Relaxed structures from a DFT study of Ta(NtBu)(NEt2)3 adsorbed on bare bixbyite Y2O3(111)

They can include metastable forms and reference structures, such as a clean host or a free molecule. Learned potentials proposed many of the starting structures, and made any amorphous part.

A slab (C16H39N4O72TaY48), relaxed in r2SCAN+rVV10 with the first 40 atoms held:
180
Lattice="14.9658 0 0 -7.4829 12.9608 0 0 0 32" pbc="T T F"
O -0.028 6.558 5
O -1.793 9.699 5
O 1.81 9.658 5.001
O 3.585 6.307 5.317
O -3.818 6.697 5.316
O 0.222 12.912 5.317
O 9.199 3.11 5.449
O 7.665 6.412 5.45
O 10.955 0.029 5.457
O 5.573 3.434 5.451
O 2.027 3.454 5.459
O 9.457 9.473 5.458
Y 7.277 2.026 5.811
Y 9.565 5.29 5.811
Y 5.596 5.64 5.811
Y -0.003 8.639 5.75
Y -1.866 5.791 5.893
Y 3.393 8.45 5.894
Y -1.538 11.675 5.894
Y 11.103 2.109 6.04
Y 3.754 2.286 6.041
Y 1.62 5.535 6.039
Y 7.582 8.562 6.041
Y -3.504 8.785 6.039
Y 1.873 11.597 6.039
Y 0.318 2.337 6.259
Y -5.621 11.512 6.259
Y 5.294 12.068 6.259
O 1.976 0.774 6.368
O 13.301 1.325 6.368
O 7.161 10.857 6.368
O 5.379 0.816 6.641
O 11.563 4.25 6.64
O 5.496 7.889 6.642
O -0.355 4.382 6.806
O 3.86 10.463 6.805
O -3.515 11.072 6.805
O -1.696 7.598 7.076
O 1.743 7.694 7.076
O -0.058 10.624 7.076
O 7.545 2.281 7.971
O 5.686 5.273 7.972
O 9.213 5.408 7.984
O 11.002 1.895 8.213
O 3.623 2.481 8.212
O 7.829 8.573 8.219
O 0.286 2.117 8.442
O 2.006 5.121 8.357
O -4.045 8.643 8.37
O -5.802 11.65 8.441
O 2.032 12.128 8.351
O 5.509 12.164 8.445
Y 2.132 0.875 8.835
Y 5.572 1.339 8.804
Y 13.135 1.419 8.828
Y 11.005 4.169 8.816
Y 5.855 7.46 8.805
Y 7.176 10.667 8.839
Y -0.009 4.345 9.018
Y 7.478 4.32 9.008
Y -3.736 10.787 9.018
Y 3.736 10.798 9.013
Y 9.101 1.17 9.199
Y 3.95 4.479 9.209
Y 1.828 7.23 9.2
Y 9.403 7.29 9.248
Y -2.13 7.726 9.225
Y 0.296 10.916 9.202
O -0.275 6.525 9.591
O 1.98 9.454 9.588
O -1.693 9.926 9.615
O -2.021 3.518 9.707
O 5.447 9.467 9.683
O -3.445 12.946 9.683
O 7.133 0.061 9.804
O 3.981 6.731 9.812
O 11.343 6.133 9.866
O 9.268 3.332 10.016
O 5.752 3.238 10.053
O 7.403 6.363 10.051
O 1.68 1.046 10.965
O 13.22 0.974 10.971
O 7.534 10.977 10.972
O -3.985 10.528 11.224
O 3.618 11.144 11.232
O 0.279 4.255 11.252
O 9.454 0.739 11.382
O 3.38 4.377 11.367
O 9.595 7.816 11.436
O 1.691 7.326 11.572
O 0.299 10.749 11.625
O -1.95 7.805 11.671
Y 2.175 9.536 11.77
Y -1.881 10.057 11.799
Y -0.254 6.324 11.856
Y 7.36 0.055 11.973
Y -1.617 3.098 11.981
Y 3.844 6.527 11.98
Y 5.597 10.004 11.994
Y -3.99 12.812 11.991
Y 11.559 0.194 12.121
Y 1.853 2.864 12.14
Y 11.166 6.382 12.115
Y 9.323 2.972 12.169
Y 5.378 3.344 12.216
Y 7.658 6.606 12.204
Y 9.019 9.92 12.164
Y 7.481 12.955 12.277
O 9.34 5.161 12.431
O 7.268 2.206 12.576
O 5.746 5.517 12.588
O 3.998 8.609 12.576
O -1.992 12.106 12.582
O 3.788 1.946 12.731
O 11.362 2.37 12.69
O 7.244 8.687 12.715
O -0.002 2.079 13.04
O -1.96 5.221 13.027
O -5.699 11.905 13.05
O 5.653 11.959 13.037
H -3.738 8.976 13.266
H 0.22 8.848 13.355
H 1.839 5.159 13.519
H 0.435 4.243 14.133
H 2.083 7.382 14.245
C 1.079 5.106 14.344
N 0.269 6.33 14.312
C 0.493 8.792 14.417
C -3.607 9.104 14.35
H 12.4 3.307 14.47
N -3.792 6.647 14.648
H -2.533 9.117 14.563
H -4.019 10.075 14.641
C 1.102 7.448 14.747
H 1.18 9.613 14.655
H 10.611 4.632 14.83
H 9.274 5.738 14.757
H 9.599 8.01 14.903
H -0.42 8.95 14.989
Ta -1.75 5.994 15.064
C -4.276 7.954 15.082
C 10.271 5.606 15.199
H -1.321 2.388 15.293
C 12.798 3.065 15.455
H 11.388 1.47 15.605
H 2.262 3.833 15.627
C 1.854 4.847 15.634
H 2.687 5.54 15.759
H 1.304 7.406 15.822
N -1.705 4.31 16.091
C 11.683 2.338 16.199
H -4.138 8.102 16.16
H 10.807 2.972 16.334
N -1.55 7.14 16.447
H 1.194 4.947 16.495
H -1.19 9.905 16.557
C 10.117 5.566 16.717
H 9.454 4.74 16.988
H -2.864 9.538 17
H 0.49 2.983 17.093
H 9.66 6.48 17.1
H 11.99 1.976 17.181
H 11.072 5.421 17.22
C -1.826 9.456 17.322
C -1.32 4.125 17.493
H 0.677 8.483 17.456
H -0.868 1.984 17.587
C -1.441 7.995 17.606
C -0.383 2.947 17.744
H -0.846 5.047 17.821
H -2.221 3.996 18.112
C -0.002 7.98 18.146
H -1.711 10.051 18.231
H 0.347 6.955 18.288
H -3.418 7.499 18.361
C -2.384 7.474 18.704
H -0.037 2.978 18.779
H -2.139 6.445 18.971
H 0.051 8.498 19.107
H -2.303 8.093 19.601

A slab (C16H39N4O72TaY48), relaxed in r2SCAN+rVV10 with the first 40 atoms held:
180
Lattice="14.9658 0 0 -7.4829 12.9608 0 0 0 32" pbc="T T F"
O -0.028 6.558 5
O -1.793 9.699 5
O 1.81 9.658 5.001
O 3.585 6.307 5.317
O -3.818 6.697 5.316
O 0.222 12.912 5.317
O 9.199 3.11 5.449
O 7.665 6.412 5.45
O 10.955 0.029 5.457
O 5.573 3.434 5.451
O 2.027 3.454 5.459
O 9.457 9.473 5.458
Y 7.277 2.026 5.811
Y 9.565 5.29 5.811
Y 5.596 5.64 5.811
Y -0.003 8.639 5.75
Y -1.866 5.791 5.893
Y 3.393 8.45 5.894
Y -1.538 11.675 5.894
Y 11.103 2.109 6.04
Y 3.754 2.286 6.041
Y 1.62 5.535 6.039
Y 7.582 8.562 6.041
Y -3.504 8.785 6.039
Y 1.873 11.597 6.039
Y 0.318 2.337 6.259
Y -5.621 11.512 6.259
Y 5.294 12.068 6.259
O 1.976 0.774 6.368
O 13.301 1.325 6.368
O 7.161 10.857 6.368
O 5.379 0.816 6.641
O 11.563 4.25 6.64
O 5.496 7.889 6.642
O -0.355 4.382 6.806
O 3.86 10.463 6.805
O -3.515 11.072 6.805
O -1.696 7.598 7.076
O 1.743 7.694 7.076
O -0.058 10.624 7.076
O 7.549 2.278 7.975
O 5.688 5.271 7.972
O 9.215 5.405 7.984
O 10.996 1.9 8.216
O 3.625 2.48 8.212
O 7.829 8.572 8.219
O 0.29 2.117 8.439
O 2.01 5.121 8.355
O -4.047 8.641 8.37
O -5.803 11.649 8.438
O 2.027 12.133 8.354
O 5.501 12.163 8.44
Y 2.133 0.874 8.832
Y 5.573 1.336 8.806
Y 13.136 1.418 8.815
Y 11.006 4.173 8.824
Y 5.861 7.458 8.804
Y 7.171 10.67 8.832
Y -0.002 4.345 9.018
Y 7.479 4.317 9.009
Y -3.738 10.787 9.018
Y 3.728 10.795 9.009
Y 9.101 1.174 9.215
Y 3.952 4.476 9.209
Y 1.827 7.228 9.2
Y 9.401 7.287 9.249
Y -2.135 7.727 9.229
Y 0.291 10.918 9.203
O -0.277 6.525 9.595
O 1.968 9.453 9.591
O -1.694 9.935 9.617
O -2.012 3.516 9.688
O 5.441 9.467 9.672
O -3.446 12.945 9.681
O 7.133 0.059 9.816
O 3.985 6.731 9.802
O 11.332 6.134 9.891
O 9.267 3.35 10.041
O 5.753 3.235 10.054
O 7.408 6.351 10.057
O 13.23 0.959 10.951
O 1.683 1.053 10.96
O 7.521 10.996 10.959
O -3.994 10.529 11.22
O 3.607 11.136 11.224
O 0.294 4.27 11.252
O 9.446 0.739 11.392
O 3.386 4.383 11.374
O 9.585 7.825 11.43
O 1.696 7.316 11.567
O -1.961 7.811 11.622
O 0.297 10.736 11.666
Y 2.169 9.527 11.775
Y -1.886 10.054 11.804
Y -1.615 3.083 11.948
Y -0.269 6.338 11.852
Y 7.361 0.059 11.986
Y 3.865 6.528 11.964
Y 5.585 10.011 11.978
Y -3.994 12.812 11.988
Y 11.555 0.19 12.103
Y 1.858 2.864 12.134
Y 11.167 6.439 12.139
Y 9.002 9.93 12.144
Y 9.339 2.995 12.2
Y 5.384 3.34 12.218
Y 7.658 6.602 12.215
Y 14.958 0.001 12.273
O 9.365 5.192 12.542
O 7.277 2.213 12.587
O 11.374 2.353 12.639
O 5.752 5.512 12.591
O 3.998 8.605 12.574
O -1.997 12.109 12.579
O 3.793 1.944 12.728
O 7.217 8.687 12.663
O -1.976 5.156 12.926
O 0.008 2.091 13.034
O -5.711 11.91 13.041
O 5.648 11.963 13.034
H 0.162 8.409 13.308
H -3.863 9.163 13.372
H 1.833 5.998 13.642
H 0.697 4.701 14.006
H 9.107 7.709 14.085
C 1.078 5.668 14.384
N -0.066 6.578 14.38
C 0.18 8.021 14.356
C -3.769 9.381 14.446
H 12.708 2.286 14.549
H 2.363 8.177 14.512
N -3.308 7.01 14.638
H -2.741 9.714 14.626
H 10.082 4.468 14.704
H -4.428 10.218 14.7
H -0.681 8.514 14.818
Ta -2.013 5.732 14.937
H 1.472 9.658 14.867
C 1.458 8.567 14.984
H 10.38 2.772 15.094
C 9.402 7.782 15.134
C -4.069 8.098 15.233
C 10.562 3.804 15.432
N 11.999 4.053 15.417
C 12.839 2.858 15.476
H -1.071 3.17 15.492
H 2.554 4.587 15.519
H 9.183 6.829 15.618
H 8.79 8.566 15.586
C 1.801 5.362 15.695
H 2.308 6.236 16.101
H 1.508 8.361 16.052
H 1.096 4.987 16.436
H 13.26 1.033 16.517
H 11.568 1.507 16.603
C 12.591 1.888 16.631
H -0.637 7.867 16.639
H 8.828 3.873 16.723
C -3.719 8.34 16.698
C 9.909 4.021 16.794
H -2.674 8.634 16.794
N -1.452 5.968 16.916
H 10.093 5.041 17.14
H -4.34 9.139 17.11
H -3.868 7.432 17.282
H 0.454 6.761 17.43
C -0.6 7.07 17.38
H 10.299 3.337 17.549
H 12.764 2.333 17.61
H 12.435 4.372 17.668
H -0.162 3.642 17.835
C -1.784 5.073 18.023
C -0.591 4.305 18.589
C -0.953 7.692 18.733
H -2.259 5.638 18.837
H -2.005 7.97 18.799
H 0.2 4.972 18.937
H -0.357 8.598 18.866
H -0.9 3.692 19.439
H -0.727 7.029 19.568

A slab (C16H39N4O72TaY48), relaxed in r2SCAN+rVV10 with the first 40 atoms held:
180
Lattice="14.9658 0 0 -7.4829 12.9608 0 0 0 32" pbc="T T F"
O -0.028 6.558 5
O -1.793 9.699 5
O 1.81 9.658 5.001
O 3.585 6.307 5.317
O -3.818 6.697 5.316
O 0.222 12.912 5.317
O 9.199 3.11 5.449
O 7.665 6.412 5.45
O 10.955 0.029 5.457
O 5.573 3.434 5.451
O 2.027 3.454 5.459
O 9.457 9.473 5.458
Y 7.277 2.026 5.811
Y 9.565 5.29 5.811
Y 5.596 5.64 5.811
Y -0.003 8.639 5.75
Y -1.866 5.791 5.893
Y 3.393 8.45 5.894
Y -1.538 11.675 5.894
Y 11.103 2.109 6.04
Y 3.754 2.286 6.041
Y 1.62 5.535 6.039
Y 7.582 8.562 6.041
Y -3.504 8.785 6.039
Y 1.873 11.597 6.039
Y 0.318 2.337 6.259
Y -5.621 11.512 6.259
Y 5.294 12.068 6.259
O 1.976 0.774 6.368
O 13.301 1.325 6.368
O 7.161 10.857 6.368
O 5.379 0.816 6.641
O 11.563 4.25 6.64
O 5.496 7.889 6.642
O -0.355 4.382 6.806
O 3.86 10.463 6.805
O -3.515 11.072 6.805
O -1.696 7.598 7.076
O 1.743 7.694 7.076
O -0.058 10.624 7.076
O 7.544 2.279 7.972
O 5.68 5.269 7.971
O 9.211 5.402 7.981
O 11.001 1.9 8.214
O 3.625 2.481 8.211
O 7.824 8.571 8.213
O 2.032 12.133 8.348
O 0.288 2.12 8.445
O 1.999 5.119 8.365
O -4.046 8.642 8.366
O -5.802 11.647 8.438
O 5.511 12.166 8.441
Y 2.136 0.875 8.826
Y 5.573 1.336 8.806
Y 13.134 1.422 8.824
Y 11.007 4.171 8.82
Y 5.848 7.457 8.803
Y 7.175 10.663 8.826
Y -0.01 4.349 9.036
Y 7.473 4.318 9.005
Y -3.737 10.782 9.019
Y 3.736 10.803 9.008
Y 9.102 1.172 9.202
Y 3.945 4.479 9.214
Y 1.821 7.23 9.205
Y 9.394 7.289 9.23
Y -2.127 7.726 9.227
Y 0.297 10.917 9.199
O -0.279 6.52 9.618
O 1.98 9.457 9.577
O -1.69 9.93 9.605
O -2.017 3.518 9.714
O 5.445 9.467 9.674
O -3.444 12.94 9.679
O 7.136 0.06 9.808
O 3.975 6.73 9.805
O 11.334 6.138 9.87
O 9.266 3.342 10.02
O 7.397 6.356 10.045
O 5.748 3.236 10.055
O 1.693 1.048 10.953
O 13.204 0.965 10.96
O 7.539 10.966 10.956
O -3.979 10.518 11.235
O 3.625 11.148 11.224
O 0.278 4.283 11.303
O 9.454 0.743 11.38
O 3.375 4.379 11.378
O 9.567 7.824 11.402
O 1.682 7.334 11.569
O -1.961 7.808 11.633
O 0.305 10.741 11.643
Y 2.19 9.54 11.76
Y -1.874 10.061 11.796
Y -0.258 6.35 11.899
Y 7.369 0.058 11.976
Y -1.623 3.085 11.991
Y 3.857 6.529 11.982
Y 5.605 10.004 11.982
Y -3.99 12.811 11.987
Y 11.554 0.192 12.125
Y 1.853 2.853 12.144
Y 11.16 6.44 12.094
Y 9.325 2.985 12.171
Y 5.377 3.341 12.218
Y 7.658 6.606 12.201
Y 9.017 9.916 12.159
Y 7.481 12.939 12.239
O 9.356 5.181 12.47
O 7.271 2.211 12.578
O 5.751 5.514 12.587
O 4.017 8.61 12.559
O -1.989 12.118 12.572
O 3.787 1.941 12.737
O 11.351 2.362 12.691
O 7.245 8.684 12.717
O -0.003 2.037 12.993
O -2.047 5.186 12.964
O -5.701 11.903 13.037
O 5.659 11.955 13.03
H 0.727 8.749 13.521
H -3.979 8.757 13.514
H 2.126 5.995 13.636
H -1.457 8.741 13.966
H -2.335 10.263 14.43
H 10.459 4.476 14.545
N -0.121 6.618 14.495
H 9.385 6.794 14.495
C -3.527 8.454 14.492
C 1.181 8.701 14.514
H 2.223 9.04 14.491
H 0.908 3.65 14.641
C 2.308 6.41 14.634
N -3.469 6.995 14.6
C -2.206 9.19 14.625
H 12.141 3.035 14.745
H 3.229 7.003 14.654
H 13.46 1.92 14.854
Ta -1.684 5.72 14.932
C 1.074 7.252 15.039
H 0.606 9.381 15.144
C 10.221 6.532 15.17
H -4.221 8.86 15.243
H 2.426 5.561 15.307
C 12.993 2.76 15.376
N -1.038 3.886 15.39
C 10.187 5.04 15.44
C 0.383 3.596 15.61
H -1.799 9.091 15.632
H 0.359 1.422 15.683
H 9.181 4.729 15.729
H 10.008 7.074 16.102
H 0.802 4.4 16.223
H 1.833 2.175 16.269
C 0.744 2.266 16.253
H 10.867 4.781 16.255
H 11.774 1.44 16.547
C 1.068 7.334 16.565
C 12.443 2.287 16.72
H -3.051 7.832 16.751
H 1.969 7.842 16.919
H 0.191 7.876 16.917
N -1.951 6.078 16.972
H 1.041 6.335 16.997
H 11.871 3.07 17.22
H 0.389 2.199 17.282
H 13.226 1.957 17.401
H -0.894 4.403 17.625
C -2.654 7.222 17.555
C -1.5 5.193 18.059
H 10.472 6.164 18.061
H -1.944 7.866 18.099
H -2.368 4.689 18.51
C -3.803 6.88 18.509
H -4.364 7.787 18.744
H 0.162 6.382 18.854
C -0.718 5.845 19.203
H -3.456 6.457 19.452
H -1.32 6.541 19.787
H -0.382 5.059 19.884

The free adsorbate (C16H39N4Ta), relaxed in r2SCAN+rVV10:
60
C16H39N4Ta
Ta -0.11 -0.097 -0.139
C 1.886 2.316 2.346
C 0.38 2.088 2.167
C -0.215 1.553 3.476
C -0.297 3.415 1.805
N 0.165 1.126 1.123
H 2.382 1.376 2.596
H 2.078 3.034 3.146
H 2.322 2.701 1.422
H -0.08 2.272 4.287
H 0.274 0.618 3.757
H -1.283 1.361 3.353
H -1.363 3.261 1.631
H 0.144 3.832 0.898
H -0.176 4.143 2.612
C 1.158 -2.233 2.784
C -0.247 -2.109 2.206
N -0.261 -1.868 0.768
C -0.026 -3.053 -0.051
C -1.165 -4.069 -0.028
H 1.716 -1.312 2.598
H 1.71 -3.06 2.334
H 1.121 -2.406 3.862
H -0.764 -1.279 2.691
H -0.825 -3.012 2.441
H 0.914 -3.547 0.236
H 0.128 -2.729 -1.09
H -1.296 -4.503 0.963
H -0.958 -4.887 -0.72
H -2.108 -3.601 -0.316
C -3.768 -1.175 -0.797
C -2.548 -0.845 -1.651
N -1.785 0.299 -1.17
C -2.474 1.574 -1.339
C -1.513 2.689 -1.717
H -4.303 -2.041 -1.195
H -4.462 -0.334 -0.77
H -3.458 -1.395 0.226
H -2.859 -0.666 -2.691
H -1.892 -1.726 -1.684
H -3.226 1.463 -2.132
H -3.024 1.855 -0.43
H -1.019 2.463 -2.664
H -2.036 3.643 -1.811
H -0.743 2.799 -0.952
C 2.588 2.167 -1.692
C 2.692 0.745 -1.151
N 1.476 -0.038 -1.351
C 1.342 -0.615 -2.684
C 2.294 -1.775 -2.963
H 3.524 2.71 -1.542
H 1.789 2.702 -1.175
H 2.365 2.176 -2.761
H 2.901 0.783 -0.08
H 3.545 0.235 -1.616
H 0.308 -0.966 -2.807
H 1.473 0.159 -3.454
H 2.106 -2.194 -3.954
H 3.336 -1.454 -2.934
H 2.168 -2.566 -2.221
